Relaxed crystal structures

RbLiSnO2 (C2/m), relaxed in optB86b-vdW:
{"group": "C2/m", "cell": {"a": 14.339, "b": 3.398, "c": 9.899, "beta": 129.31}, "sites": [["Rb", "4i", 0.0029, 0, 0.1934], ["Li", "4i", 0.2543, 0, 0.9218], ["Sn", "4i", 0.3024, 0, 0.3431], ["O", "4i", 0.319, 0, 0.7946], ["O", "4i", 0.3292, 0, 0.1637]]}

SnO (P4/nmm), relaxed in optB86b-vdW:
{"group": "P4/nmm", "origin": 2, "cell": {"a": 3.837, "c": 4.815}, "sites": [["Sn", "2c", 0.25, 0.25, 0.2401], ["O", "2a", 0.75, 0.25, 0]]}

SnO (Pca21), relaxed in optB86b-vdW:
{"group": "Pca2_1", "cell": {"a": 5.367, "b": 5.652, "c": 5.068}, "sites": [["Sn", "4a", 0.9812, 0.2306, 0.25], ["O", "4a", 0.1196, 0.8908, 0.3665]]}

Sn3O4 (C2/m), relaxed in optB86b-vdW:
{"group": "C2/m", "cell": {"a": 15.437, "b": 3.3, "c": 4.839, "beta": 109.61}, "sites": [["Sn", "2a", 0, 0, 0], ["Sn", "4i", 0.1639, 0.5, 0.6684], ["O", "4i", 0.0923, 0, 0.4234], ["O", "4i", 0.0715, 0.5, 0.9078]]}

SnO (P21/c), relaxed in optB86b-vdW:
{"group": "P2_1/c", "cell": {"a": 5.593, "b": 4.878, "c": 5.903, "beta": 102.55}, "sites": [["Sn", "4e", 0.2466, 0.002, 0.2211], ["O", "4e", 0.889, 0.1806, 0.1091]]}

SnO (C2/c), relaxed in optB86b-vdW:
{"group": "C2/c", "cell": {"a": 13.41, "b": 5.222, "c": 5.908, "beta": 125.05}, "sites": [["Sn", "8f", 0.3704, 0.2209, 0.3282], ["O", "8f", 0.213, 0.4514, 0.0691]]}

SnO (Iba2), relaxed in optB86b-vdW:
{"group": "Iba2", "cell": {"a": 5.432, "b": 11.504, "c": 5.077}, "sites": [["Sn", "8c", 0.226, 0.363, 0.25], ["O", "8c", 0.3685, 0.1981, 0.3666]]}

SnO (Iba2), relaxed in r2SCAN+rVV10:
{"group": "Iba2", "cell": {"a": 5.423, "b": 11.5, "c": 5.081}, "sites": [["Sn", "8c", 0.2224, 0.362, 0.25], ["O", "8c", 0.3749, 0.2029, 0.3765]]}

Rb2SnO3 (Cmc21), relaxed in optB86b-vdW:
{"group": "Cmc2_1", "cell": {"a": 10.643, "b": 7.45, "c": 5.792}, "sites": [["Rb", "8b", 0.1609, 0.6444, 0.25], ["Sn", "4a", 0, 0.0876, 0.2559], ["O", "4a", 0, 0.3488, 0.2701], ["O", "8b", 0.1272, 0.0044, 1.0036]]}

Li2SnO2 (P21/m), relaxed in optB86b-vdW:
{"group": "P2_1/m", "cell": {"a": 5.567, "b": 3.329, "c": 7.422, "beta": 89.92}, "sites": [["Li", "2e", 0.9613, 0.75, 0.0925], ["Li", "2e", 0.3784, 0.25, 0.1153], ["Sn", "2e", 0.768, 0.25, 0.3464], ["O", "2e", 0.6158, 0.75, 0.176], ["O", "2e", 0.051, 0.25, 0.1695]]}
